Relaxed structures from a DFT study of these cases:
- an S vacancy with added 2 F near the interface of amorphous SiO2 on monolayer MoS2
- an S vacancy near the interface of amorphous SiO2 on monolayer MoS2

They can include metastable forms and reference structures, such as a clean host or a free molecule. Learned potentials proposed many of the starting structures, and made any amorphous part.

A periodic cell (H8Mo16O86S31Si41), relaxed in HSE06+D3(BJ):
182
Lattice="12.6898 0 0 0 10.9897 0 0 0 22.2049" pbc="T T T"
S 2.383 2.776 1.444
S 0.782 0.049 1.489
S 3.982 0.049 1.483
S 7.142 0.022 1.529
S 10.316 0.015 1.528
S 5.551 2.748 1.483
S 11.914 2.746 1.481
S 8.734 2.756 1.521
S 0.827 5.525 1.481
S 3.945 5.518 1.483
S 7.145 5.511 1.516
S 10.325 5.518 1.514
S 2.396 8.27 1.544
S 5.556 8.271 1.523
S 8.737 8.276 1.53
S 11.901 8.267 1.528
Mo 0.845 1.885 2.99
Mo 3.928 1.887 2.985
Mo 2.386 4.552 2.989
Mo 5.528 4.585 3.021
Mo 8.739 4.59 3.049
Mo 11.935 4.591 3.016
Mo 2.385 10.142 3.03
Mo 10.331 1.849 3.055
Mo 7.135 1.853 3.056
Mo 0.806 7.343 3.054
Mo 3.969 7.336 3.052
Mo 7.147 7.347 3.05
Mo 10.323 7.348 3.059
Mo 5.545 10.115 3.056
Mo 8.726 10.094 3.068
Mo 11.912 10.105 3.059
S 11.986 2.785 4.542
S 7.131 0.029 4.601
S 10.316 0.018 4.587
S 0.839 0.099 4.567
S 3.923 0.112 4.556
S 5.48 2.776 4.561
S 8.736 2.767 4.594
S 3.935 5.447 4.56
S 0.835 5.451 4.562
S 7.128 5.498 4.569
S 10.34 5.497 4.57
S 2.388 8.291 4.577
S 5.553 8.258 4.575
S 8.728 8.253 4.597
S 11.916 8.261 4.598
H 4.888 8.947 6.676
O 11.191 1.394 7.077
O 4.633 9.686 7.236
H 11.858 6.715 7.258
H 10.771 0.607 7.426
O 10.995 3.976 7.676
H 10.217 8.33 7.712
O 9.676 9.134 7.746
O 11.067 6.652 7.796
O 0.656 2.749 7.919
Si 11.717 2.576 8.031
O 7.186 9.862 8.007
Si 5.638 10.116 8.415
Si 10.851 5.271 8.642
Si 8.405 9.087 8.739
O 5.31 0.667 8.76
O 3.109 2.139 8.888
O 8.012 7.573 9.14
Si 1.553 2.329 9.213
O 9.352 5.331 9.227
Si 4.568 1.85 9.545
O 5.501 3.153 9.468
O 6.644 5.401 9.507
O 11.397 2.223 9.598
O 0.921 0.906 9.743
O 5.426 9.224 9.739
O 11.998 5.128 9.768
Si 8.055 6.119 9.805
O 8.722 9.85 10.124
Si 5.553 4.524 10.309
O 4.086 5.179 10.282
Si 12.144 1.054 10.44
O 1.301 3.448 10.376
O 1.656 6.033 10.447
O 11.183 10.745 10.413
Si 0.581 4.859 10.715
O 3.63 7.671 10.787
Si 4.516 8.963 11.024
Si 9.687 10.709 11.05
O 9.116 1.244 11.145
O 4.409 1.583 11.133
Si 3.129 6.191 11.077
O 3.485 10.179 11.271
O 8.142 6.068 11.421
O 5.874 4.368 11.896
O 12.446 1.448 11.982
O 10.575 5.986 12.008
Si 3.752 0.521 12.147
O 9.175 3.666 12.205
O 0.183 4.984 12.296
O 5.513 8.81 12.296
O 7.006 2.162 12.443
Si 8.626 2.154 12.391
Si 9.169 5.288 12.38
O 0.767 10.06 12.522
O 9.718 10.093 12.552
O 2.364 1.137 12.681
O 3.098 5.925 12.682
O 12.541 7.604 12.763
Si 0.839 0.655 12.883
Si 11.898 6.132 12.915
Si 6.079 3.313 13.094
O 4.766 0.085 13.334
Si 0.707 8.762 13.477
Si 5.798 9.836 13.519
O 7.308 10.37 13.537
O 9.094 1.341 13.731
O 4.688 2.791 13.746
O 2.212 8.196 13.72
Si 8.863 10.713 13.793
O 8.893 5.599 13.929
Si 2.773 6.712 14.056
O 0.42 0.874 14.416
O 6.893 3.925 14.362
O 11.425 5.997 14.459
O 1.611 5.99 14.946
O 4.147 6.811 14.916
O 5.552 9.062 14.9
O 0.072 9.28 14.888
Si 9.925 6.05 15.08
O 9.363 10.088 15.175
Si 4.098 2.856 15.258
O 2.846 3.837 15.27
O 9.348 7.484 15.537
Si 0.29 10.737 15.568
O 3.618 1.409 15.774
Si 4.835 7.955 15.82
Si 6.796 3.685 15.961
Si 1.822 4.806 16.034
O 5.227 3.438 16.27
O 9.947 5.017 16.318
Si 9.251 8.912 16.269
O 7.629 2.362 16.416
O 1.664 10.722 16.404
O 11.792 0.215 16.51
O 0.533 3.923 16.505
O 3.693 8.698 16.689
O 7.401 4.917 16.826
O 5.943 7.393 16.876
Si 2.698 0.832 16.966
O 7.858 9.139 17.087
O 10.515 8.938 17.254
O 2.451 5.428 17.396
Si 8.881 4.911 17.529
O 9.632 1.113 17.587
O 1.903 2.021 17.706
Si 8.396 2.102 17.831
Si 11.184 0.824 17.865
Si 0.635 3.024 17.876
Si 6.679 8.396 17.937
O 3.637 0.054 18.018
Si 3.862 9.443 18.117
O 11.996 2.183 18.219
O 8.998 3.523 18.342
O 9.193 6.134 18.505
O 5.447 9.302 18.529
O 12.666 8.501 18.711
Si 11.155 9.086 18.726
H 6.813 0.812 18.787
O 7.383 1.56 18.965
Si 2.107 5.241 18.984
O 11.27 10.685 19.034
O 0.999 4.044 19.078
O 2.726 8.828 19.08
O 7.421 7.801 19.241
H 3.951 4.129 19.59
O 1.503 6.585 19.604
Si 1.313 8.186 19.587
Si 8.892 7.228 19.653
O 10.109 8.309 19.703
O 3.444 4.905 19.826
O 0.97 8.783 21.04
O 8.827 6.584 21.122
H 8.04 6.115 21.403
H 1.626 8.681 21.736

A periodic cell (H8Mo16O86S31Si41, charge -1, net moment 1 μB), relaxed in HSE06+D3(BJ):
182
Lattice="12.6898 0 0 0 10.9897 0 0 0 22.2049" pbc="T T T"
S 3.883 0.135 1.378
S 0.684 0.181 1.424
S 2.293 2.917 1.371
S 5.486 2.908 1.397
S 11.815 2.898 1.422
S 3.875 5.647 1.397
S 0.68 5.683 1.396
S 5.468 8.396 1.44
S 7.052 0.159 1.451
S 10.224 0.162 1.471
S 8.649 2.907 1.455
S 7.055 5.649 1.454
S 10.226 5.662 1.467
S 2.287 8.395 1.471
S 8.643 8.416 1.465
S 11.794 8.417 1.467
Mo 0.755 2.027 2.923
Mo 3.858 1.963 2.866
Mo 2.239 4.732 2.885
Mo 7.045 1.992 2.974
Mo 10.237 1.999 2.991
Mo 5.445 4.722 2.955
Mo 8.641 4.735 2.992
Mo 11.825 4.738 2.965
Mo 0.693 7.48 2.985
Mo 3.874 7.467 2.961
Mo 7.054 7.485 2.982
Mo 10.222 7.495 3.003
Mo 5.447 10.238 2.967
Mo 8.626 10.235 2.999
Mo 11.818 10.25 3.001
Mo 2.288 10.262 2.954
S 0.761 0.236 4.5
S 3.83 0.225 4.476
S 7.022 0.168 4.518
S 10.214 0.166 4.521
S 5.378 2.889 4.47
S 8.634 2.905 4.527
S 11.897 2.927 4.486
S 0.722 5.601 4.508
S 3.817 5.585 4.466
S 7.028 5.641 4.507
S 10.236 5.644 4.519
S 2.294 8.412 4.495
S 5.447 8.39 4.491
S 8.623 8.4 4.533
S 11.82 8.406 4.539
H 4.915 9.187 6.482
H 10.583 1.011 6.815
H 11.7 6.511 7.039
O 11.459 1.281 7.092
O 4.66 9.811 7.171
O 11.013 3.895 7.703
H 10.234 8.23 7.701
O 9.668 9.015 7.719
O 11.109 6.559 7.795
Si 11.805 2.525 8.032
O 0.739 2.732 7.964
O 7.197 9.789 8.03
Si 5.648 10.071 8.401
Si 10.884 5.198 8.66
Si 8.43 9.016 8.738
O 5.394 0.598 8.901
O 3.174 2.076 8.948
O 8.03 7.519 9.198
Si 1.616 2.275 9.253
O 9.397 5.278 9.282
O 5.544 3.11 9.533
Si 4.626 1.799 9.621
O 11.46 2.171 9.601
O 6.686 5.342 9.559
O 5.328 9.072 9.63
O 0.98 0.848 9.762
O 12.03 5.054 9.794
Si 8.095 6.066 9.849
O 8.764 9.805 10.109
O 4.134 5.158 10.341
Si 12.19 0.99 10.433
O 1.354 3.385 10.426
Si 5.591 4.483 10.368
O 11.228 10.685 10.425
O 1.685 5.968 10.482
Si 0.612 4.79 10.74
O 3.609 7.632 10.929
Si 4.531 8.918 10.999
Si 9.727 10.657 11.039
O 9.152 1.192 11.149
Si 3.142 6.131 11.141
O 4.449 1.574 11.217
O 3.539 10.164 11.261
O 8.175 6.018 11.468
O 12.485 1.373 11.985
O 5.907 4.323 11.959
O 10.611 5.941 12.037
Si 3.788 0.476 12.187
O 9.221 3.612 12.217
O 5.612 8.821 12.209
O 0.209 4.916 12.323
Si 8.671 2.101 12.399
Si 9.21 5.231 12.409
O 7.05 2.113 12.469
O 9.749 10.036 12.542
O 0.822 9.989 12.552
O 2.396 1.073 12.726
O 3.084 5.821 12.74
O 12.588 7.542 12.791
Si 0.868 0.588 12.899
Si 11.937 6.073 12.939
Si 6.122 3.253 13.141
O 4.789 0.007 13.374
Si 0.751 8.696 13.513
Si 5.855 9.778 13.493
O 7.35 10.346 13.547
O 9.154 1.289 13.734
O 4.735 2.731 13.805
O 2.247 8.116 13.775
Si 8.912 10.663 13.789
O 8.941 5.524 13.962
Si 2.796 6.626 14.111
O 0.43 0.812 14.426
O 6.952 3.849 14.408
O 11.47 5.941 14.485
O 5.629 8.93 14.832
O 4.191 6.716 14.935
O 0.104 9.222 14.915
O 1.651 5.929 15.039
Si 9.972 5.988 15.11
O 9.413 10.026 15.166
Si 4.15 2.803 15.32
O 2.897 3.784 15.342
O 9.389 7.424 15.554
Si 0.326 10.684 15.589
O 3.674 1.356 15.836
Si 4.898 7.878 15.801
Si 6.852 3.617 16.008
Si 1.879 4.746 16.126
O 5.285 3.387 16.318
O 10.008 4.957 16.346
Si 9.282 8.861 16.27
O 1.713 10.668 16.401
O 11.844 0.169 16.545
O 7.671 2.288 16.469
O 0.586 3.866 16.587
O 3.768 8.666 16.643
O 7.469 4.85 16.86
O 5.997 7.324 16.866
Si 2.736 0.765 17.008
O 7.879 9.095 17.065
O 10.533 8.901 17.264
O 2.511 5.359 17.49
O 9.682 1.041 17.625
Si 8.948 4.843 17.563
O 1.929 1.936 17.757
Si 11.234 0.76 17.909
Si 8.45 2.033 17.88
Si 6.722 8.334 17.931
Si 0.682 2.955 17.953
Si 3.9 9.353 18.105
O 3.659 10.952 18.054
O 12.034 2.12 18.278
O 9.074 3.453 18.367
O 9.26 6.068 18.531
O 5.48 9.215 18.53
O 0.011 8.415 18.647
Si 11.198 9.016 18.729
H 6.757 0.873 18.827
O 7.459 1.491 19.026
O 2.762 8.682 19.023
Si 2.142 5.178 19.073
O 11.33 10.608 19.06
O 1.045 3.968 19.158
O 7.478 7.746 19.223
Si 1.327 8.118 19.566
O 1.473 6.514 19.664
Si 8.937 7.168 19.67
O 10.164 8.237 19.71
O 3.514 4.823 19.838
H 3.552 4.888 20.795
O 0.965 8.821 20.957
O 8.84 6.533 21.131
H 8.02 6.175 21.481
H 1.558 8.732 21.715

A periodic cell (H8Mo16O86S31Si41, charge -2, net moment 2 μB), relaxed in HSE06+D3(BJ):
182
Lattice="12.6898 0 0 0 10.9897 0 0 0 22.2049" pbc="T T T"
S 1.043 0.919 1.238
S 4.226 0.928 1.239
S 2.641 3.702 1.21
S 7.396 0.966 1.305
S 10.567 0.959 1.309
S 5.841 3.715 1.263
S 8.981 3.717 1.32
S 12.125 3.72 1.256
S 1.019 6.447 1.262
S 4.245 6.444 1.252
S 10.563 6.461 1.341
S 2.637 9.168 1.302
S 5.823 9.19 1.301
S 8.989 9.195 1.318
S 12.13 9.185 1.314
S 7.398 6.457 1.361
Mo 1.054 2.78 2.714
Mo 4.22 2.783 2.722
Mo 2.634 5.522 2.731
Mo 2.637 0.037 2.796
Mo 5.796 0.048 2.817
Mo 8.972 0.039 2.84
Mo 12.172 0.033 2.823
Mo 7.392 2.795 2.84
Mo 10.576 2.803 2.833
Mo 5.795 5.523 2.833
Mo 12.164 5.525 2.834
Mo 1.04 8.258 2.826
Mo 4.224 8.252 2.813
Mo 8.986 5.532 2.877
Mo 7.406 8.291 2.858
Mo 10.568 8.292 2.873
S 1.099 1.015 4.325
S 4.174 1.018 4.325
S 10.583 0.959 4.334
S 5.721 3.69 4.346
S 12.247 3.686 4.341
S 1.096 6.378 4.347
S 4.172 6.38 4.343
S 2.633 9.188 4.335
S 5.788 9.2 4.341
S 7.373 0.96 4.369
S 8.984 3.693 4.395
S 7.375 6.447 4.391
S 10.594 6.44 4.396
S 8.977 9.216 4.395
S 12.18 9.202 4.386
H 4.919 9.478 6.233
H 10.882 0.975 6.407
H 10.977 6.195 6.761
O 4.511 9.71 7.08
O 11.012 1.02 7.369
O 10.913 6.324 7.72
H 10.011 7.907 7.716
O 9.41 8.667 7.7
O 10.863 3.673 7.785
O 0.548 2.446 7.989
Si 11.604 2.281 8.13
O 6.978 9.524 8.128
Si 5.413 9.817 8.386
Si 10.739 5.018 8.667
Si 8.232 8.743 8.774
O 5.208 0.293 9.048
O 3.027 1.846 8.996
Si 1.461 2.056 9.271
O 7.793 7.273 9.297
O 9.27 5.08 9.357
O 4.901 8.726 9.474
O 5.405 2.812 9.644
O 6.55 5.032 9.638
Si 4.45 1.527 9.71
O 11.352 1.988 9.734
O 11.932 4.981 9.77
O 0.86 0.642 9.854
Si 7.933 5.812 9.91
O 8.67 9.54 10.114
O 1.216 3.224 10.392
Si 12.073 0.777 10.527
Si 5.466 4.185 10.473
O 4.008 4.861 10.476
O 11.117 10.469 10.483
O 1.608 5.799 10.561
Si 0.494 4.634 10.719
Si 4.416 8.67 10.986
Si 9.603 10.403 11.056
O 9 0.925 11.188
O 3.637 7.315 11.247
O 4.247 1.308 11.306
Si 3.042 5.846 11.294
O 3.386 9.869 11.334
O 8.002 5.765 11.531
O 5.694 8.779 11.989
O 12.377 1.113 12.089
O 5.795 4.021 12.066
O 10.444 5.671 12.061
Si 3.646 0.172 12.269
O 9.057 3.346 12.257
O 0.065 4.691 12.299
Si 9.045 4.966 12.445
Si 8.541 1.823 12.451
O 6.922 1.803 12.563
O 9.625 9.766 12.557
O 0.68 9.703 12.655
O 2.272 0.758 12.862
O 2.882 5.462 12.87
Si 11.776 5.805 12.949
O 12.392 7.293 12.861
Si 0.735 0.301 13.006
Si 6 2.942 13.245
Si 5.81 9.514 13.428
O 4.68 10.683 13.43
Si 0.587 8.407 13.609
O 7.268 10.119 13.664
O 9.086 1.024 13.774
Si 8.845 10.396 13.836
O 4.611 2.427 13.912
O 2.059 7.777 13.877
O 8.779 5.266 13.995
Si 2.618 6.295 14.232
O 0.288 0.526 14.53
O 6.842 3.515 14.514
O 11.338 5.6 14.492
O 5.568 8.45 14.602
O 4.024 6.391 15.034
O 12.646 8.941 15.016
Si 9.848 5.671 15.129
O 1.497 5.617 15.2
O 9.385 9.726 15.184
Si 4.023 2.496 15.428
O 2.783 3.494 15.46
O 9.334 7.121 15.602
Si 4.838 7.59 15.74
Si 0.178 10.402 15.694
O 3.518 1.058 15.94
Si 6.739 3.287 16.116
Si 1.758 4.428 16.273
O 9.868 4.579 16.308
Si 9.225 8.569 16.299
O 5.172 3.054 16.423
O 3.802 8.545 16.529
O 1.556 10.383 16.524
O 7.567 1.97 16.595
O 11.69 10.894 16.633
O 0.465 3.54 16.716
O 5.926 7.058 16.827
O 7.353 4.535 16.946
O 7.798 8.821 17.047
Si 2.596 0.469 17.129
O 10.449 8.61 17.323
Si 8.865 4.534 17.576
O 2.4 5.013 17.642
O 9.543 0.708 17.797
O 1.805 1.633 17.904
Si 6.657 8.039 17.919
Si 11.108 0.444 18.032
Si 8.347 1.754 18.017
Si 0.546 2.645 18.094
Si 3.847 9.057 18.069
O 3.536 10.642 18.15
O 11.9 1.805 18.406
O 9.015 3.177 18.427
O 9.255 5.824 18.419
O 5.415 8.912 18.53
O 12.614 8.067 18.697
Si 11.12 8.684 18.794
O 2.71 8.244 18.861
H 6.744 0.576 19.11
O 11.259 10.27 19.148
O 7.347 1.313 19.193
Si 2.013 4.842 19.23
O 7.428 7.44 19.193
O 0.872 3.67 19.293
Si 8.872 6.81 19.64
Si 1.293 7.811 19.562
O 1.383 6.215 19.777
O 10.072 7.912 19.762
O 3.345 4.421 20.018
O 8.728 5.905 20.929
O 1.062 8.681 20.877
H 3.28 4.218 20.96
H 1.722 8.783 21.576
H 8.209 6.159 21.709

A periodic cell (H8Mo16O86S31Si41, charge -2), relaxed in HSE06+D3(BJ):
182
Lattice="12.6898 0 0 0 10.9897 0 0 0 22.2049" pbc="T T T"
S 2.296 2.638 1.436
S 5.512 2.649 1.464
S 8.649 2.649 1.538
S 11.8 2.647 1.504
S 3.821 5.344 1.52
S 0.684 5.417 1.493
S 7.035 5.389 1.533
S 10.196 5.418 1.537
S 5.449 8.107 1.537
S 3.885 10.829 1.464
S 0.702 10.936 1.539
S 7.056 10.877 1.535
S 2.28 8.125 1.563
S 8.626 8.148 1.57
S 11.801 8.161 1.565
S 10.234 10.898 1.564
Mo 3.898 1.704 2.897
Mo 0.733 1.87 3.021
Mo 2.143 4.391 3.01
Mo 5.451 4.438 3.04
Mo 11.79 4.5 3.042
Mo 5.45 9.959 3.05
Mo 7.047 1.729 3.052
Mo 10.235 1.75 3.079
Mo 8.62 4.483 3.073
Mo 0.691 7.212 3.084
Mo 3.851 7.186 3.061
Mo 7.032 7.208 3.082
Mo 10.216 7.237 3.093
Mo 2.306 9.989 3.051
Mo 8.631 9.983 3.088
Mo 11.824 10 3.089
S 3.782 5.272 4.544
S 3.849 10.978 4.549
S 0.767 0.022 4.573
S 5.371 2.611 4.551
S 8.624 2.653 4.61
S 11.877 2.713 4.601
S 0.675 5.327 4.625
S 7.009 5.368 4.603
S 10.21 5.394 4.6
S 2.29 8.145 4.596
S 5.427 8.119 4.596
S 8.613 8.14 4.616
S 11.82 8.149 4.629
S 7.021 10.896 4.597
S 10.232 10.905 4.612
H 10.925 1.087 6.454
H 4.889 8.985 6.598
H 11.515 6.586 6.843
O 11.02 1.294 7.388
O 4.596 9.448 7.394
H 10.186 8.225 7.64
O 10.964 3.996 7.689
O 11.058 6.661 7.688
O 9.642 9.027 7.677
O 0.621 2.743 7.867
Si 11.678 2.592 8.032
O 7.184 9.871 7.983
Si 5.643 10.101 8.408
O 5.273 0.674 8.633
Si 10.86 5.328 8.592
Si 8.412 9.088 8.69
O 3.114 2.204 8.819
Si 1.555 2.384 9.144
O 7.956 7.613 9.197
O 9.388 5.408 9.26
Si 4.563 1.844 9.458
O 5.535 3.125 9.464
O 6.672 5.385 9.515
O 11.457 2.338 9.649
O 12.032 5.259 9.711
O 0.965 0.974 9.752
Si 8.06 6.15 9.817
O 5.523 9.395 9.86
O 8.785 9.889 10.046
O 1.333 3.543 10.28
Si 5.579 4.498 10.296
O 4.097 5.123 10.291
Si 12.181 1.129 10.433
O 1.712 6.117 10.432
O 11.237 10.811 10.426
Si 0.614 4.946 10.636
O 3.807 7.632 10.747
O 4.386 1.518 11.038
Si 9.72 10.749 10.99
O 9.132 1.278 11.112
Si 3.191 6.2 11.059
Si 4.587 8.973 11.069
O 8.14 6.087 11.441
O 3.468 10.105 11.358
O 5.909 4.365 11.888
O 12.492 1.509 11.984
O 10.589 6.015 11.992
Si 3.764 0.51 12.118
O 9.196 3.692 12.205
O 0.217 5.038 12.228
O 7.039 2.168 12.446
Si 8.659 2.174 12.369
Si 9.188 5.314 12.377
O 5.545 8.81 12.372
O 0.781 10.097 12.512
O 9.717 10.114 12.493
O 2.402 1.152 12.687
O 3.134 5.958 12.672
O 12.552 7.646 12.743
Si 0.867 0.692 12.872
Si 11.928 6.162 12.872
Si 6.126 3.33 13.095
O 4.826 0.15 13.292
Si 0.729 8.794 13.457
Si 5.824 9.888 13.549
O 7.345 10.389 13.581
O 9.144 1.359 13.702
O 2.23 8.219 13.697
O 4.734 2.827 13.754
Si 8.911 10.731 13.762
O 8.943 5.626 13.933
Si 2.821 6.749 14.045
O 0.441 0.905 14.405
O 6.957 3.944 14.353
O 11.484 6.003 14.425
O 4.207 6.874 14.88
O 0.108 9.307 14.876
O 1.69 6.026 14.975
O 5.515 9.183 14.953
Si 9.993 6.076 15.069
O 9.461 10.108 15.127
Si 4.161 2.897 15.272
O 2.886 3.849 15.277
O 9.442 7.518 15.527
Si 0.364 10.761 15.553
O 3.73 1.445 15.808
Si 4.86 8.003 15.832
Si 6.854 3.74 15.958
Si 1.903 4.842 16.065
Si 9.313 8.956 16.246
O 5.281 3.529 16.259
O 10.022 5.047 16.31
O 1.78 10.732 16.31
O 7.65 2.409 16.444
O 0.6 3.982 16.536
O 11.919 0.24 16.55
O 3.695 8.66 16.735
O 7.48 4.975 16.8
O 6.008 7.441 16.837
Si 2.769 0.839 16.955
O 7.898 9.188 17.012
O 10.557 9.006 17.251
O 2.561 5.436 17.424
O 9.726 1.185 17.481
Si 8.952 4.957 17.523
O 1.925 2.008 17.667
Si 8.479 2.127 17.819
Si 11.253 0.878 17.862
Si 0.706 3.054 17.892
Si 6.737 8.456 17.905
O 3.659 0.043 18.026
O 12.047 2.243 18.228
Si 3.89 9.435 18.151
O 9.046 3.565 18.329
O 9.276 6.176 18.491
O 5.477 9.294 18.522
O 0.024 8.591 18.69
Si 11.195 9.153 18.729
O 7.6 1.371 18.933
Si 2.177 5.278 19.009
O 11.284 10.755 19.04
O 1.101 4.05 19.097
O 2.758 8.838 19.126
O 7.51 7.87 19.182
H 6.983 1.837 19.495
O 1.47 6.609 19.554
Si 8.952 7.266 19.643
Si 1.324 8.216 19.609
O 10.157 8.367 19.694
O 3.545 4.954 19.794
H 3.571 5 20.754
O 8.815 6.503 21.032
O 0.942 8.78 21.051
H 1.499 8.613 21.825
H 8.785 7.004 21.857

A periodic cell (H8Mo16O86S31Si41, charge +1, net moment 1 μB), relaxed in HSE06+D3(BJ):
182
Lattice="12.6898 0 0 0 10.9897 0 0 0 22.2049" pbc="T T T"
S 10.375 0.029 1.549
S 0.84 0.061 1.522
S 4.056 0.062 1.526
S 5.622 2.761 1.522
S 8.793 2.772 1.545
S 11.966 2.76 1.508
S 7.197 5.519 1.548
S 10.389 5.53 1.537
S 0.89 5.563 1.511
S 4.011 5.557 1.521
S 8.796 8.287 1.545
S 11.962 8.286 1.55
S 7.203 0.037 1.558
S 2.449 2.797 1.572
S 2.462 8.306 1.586
S 5.619 8.292 1.551
Mo 0.852 1.876 3.043
Mo 4.045 1.876 3.05
Mo 2.447 4.639 3.044
Mo 11.999 4.609 3.048
Mo 7.208 1.87 3.093
Mo 10.383 1.867 3.084
Mo 5.587 4.601 3.064
Mo 8.8 4.604 3.074
Mo 0.859 7.374 3.089
Mo 4.044 7.37 3.096
Mo 7.21 7.362 3.072
Mo 10.381 7.362 3.079
Mo 5.615 10.121 3.099
Mo 8.788 10.104 3.09
Mo 11.968 10.115 3.089
Mo 2.449 10.172 3.078
S 7.209 0.039 4.633
S 10.37 0.029 4.61
S 0.873 0.098 4.608
S 4.014 0.104 4.608
S 5.579 2.788 4.607
S 8.802 2.788 4.624
S 12.012 2.799 4.576
S 0.882 5.502 4.6
S 4.008 5.5 4.605
S 7.196 5.518 4.601
S 10.399 5.517 4.597
S 2.448 8.319 4.616
S 5.638 8.274 4.617
S 8.789 8.263 4.618
S 11.96 8.279 4.624
O 11.15 1.439 7.064
H 4.532 8.653 7.117
O 4.544 9.595 7.286
H 10.739 0.66 7.444
O 10.982 4.015 7.664
H 10.16 8.293 7.692
O 9.602 9.086 7.675
H 12.03 6.937 7.76
O 0.633 2.769 7.902
O 11.106 6.696 7.851
Si 11.694 2.611 8.033
O 7.128 9.835 7.957
Si 5.595 10.101 8.414
O 5.263 0.67 8.647
Si 10.839 5.293 8.659
Si 8.354 9.072 8.703
O 3.081 2.143 8.846
O 7.958 7.567 9.133
Si 1.53 2.334 9.197
O 9.322 5.342 9.188
O 5.487 3.126 9.438
Si 4.542 1.832 9.495
O 6.619 5.382 9.488
O 11.374 2.241 9.589
O 0.889 0.911 9.709
O 11.989 5.127 9.773
Si 8.023 6.111 9.797
O 5.442 9.272 9.779
O 8.699 9.864 10.06
Si 5.532 4.494 10.289
O 4.057 5.132 10.254
Si 12.117 1.058 10.423
O 1.288 3.445 10.365
O 1.646 6.031 10.429
O 11.154 10.752 10.373
Si 0.575 4.856 10.72
O 3.665 7.633 10.703
Si 3.128 6.175 11.047
Si 4.503 8.939 11.033
Si 9.656 10.707 11.012
O 9.087 1.24 11.116
O 4.389 1.516 11.069
O 3.438 10.125 11.278
O 8.127 6.05 11.407
O 5.855 4.346 11.873
O 12.424 1.444 11.962
O 10.561 5.96 12
Si 3.723 0.49 12.118
O 9.152 3.65 12.193
O 0.178 4.982 12.296
O 5.472 8.77 12.318
O 6.983 2.145 12.432
Si 8.602 2.138 12.375
Si 9.151 5.27 12.375
O 0.732 10.054 12.499
O 9.68 10.072 12.505
O 2.341 1.128 12.64
O 3.104 5.937 12.653
O 12.511 7.598 12.75
Si 0.817 0.648 12.862
Si 11.879 6.123 12.913
Si 6.059 3.3 13.08
O 4.748 0.077 13.301
Si 0.682 8.757 13.457
Si 5.769 9.824 13.519
O 7.284 10.342 13.523
O 9.076 1.313 13.704
O 4.665 2.779 13.722
O 2.191 8.195 13.685
Si 8.841 10.687 13.764
O 8.875 5.586 13.921
Si 2.759 6.715 14.029
O 6.869 3.922 14.345
O 0.412 0.869 14.397
O 11.405 5.984 14.456
O 1.591 5.983 14.903
O 4.124 6.817 14.901
O 5.507 9.084 14.915
O 0.056 9.275 14.871
Si 9.905 6.033 15.077
O 9.356 10.061 15.141
Si 4.073 2.848 15.233
O 2.818 3.825 15.236
O 9.329 7.465 15.539
Si 0.275 10.732 15.55
O 3.601 1.401 15.755
Si 4.804 7.954 15.819
Si 6.767 3.684 15.944
Si 1.797 4.801 15.993
O 5.197 3.442 16.248
O 9.923 5.002 16.317
Si 9.238 8.902 16.252
O 7.596 2.358 16.399
O 1.647 10.714 16.391
O 11.775 0.21 16.491
O 0.509 3.923 16.474
O 3.658 8.676 16.702
O 7.374 4.912 16.815
Si 2.678 0.828 16.947
O 5.922 7.394 16.865
O 7.846 9.138 17.071
O 10.501 8.929 17.243
O 2.43 5.431 17.352
Si 8.853 4.898 17.522
O 9.612 1.115 17.555
O 1.881 2.021 17.681
Si 11.162 0.828 17.839
Si 8.366 2.09 17.809
Si 0.614 3.026 17.846
Si 6.662 8.401 17.919
O 3.616 0.053 18.005
Si 3.843 9.445 18.113
O 11.975 2.186 18.198
O 8.957 3.511 18.339
O 9.167 6.114 18.512
O 5.432 9.306 18.518
H 6.76 0.809 18.724
O 12.644 8.511 18.741
Si 11.131 9.094 18.716
O 7.36 1.523 18.939
Si 2.093 5.242 18.938
O 0.98 4.05 19.047
O 11.242 10.694 19.017
O 2.713 8.843 19.1
O 7.402 7.804 19.226
H 4.027 4.239 19.397
O 1.492 6.581 19.579
Si 8.873 7.232 19.635
Si 1.303 8.181 19.584
O 10.086 8.315 19.698
O 3.441 4.899 19.767
O 8.797 6.604 21.122
O 0.991 8.739 21.071
H 8.062 6.018 21.307
H 1.73 8.727 21.683
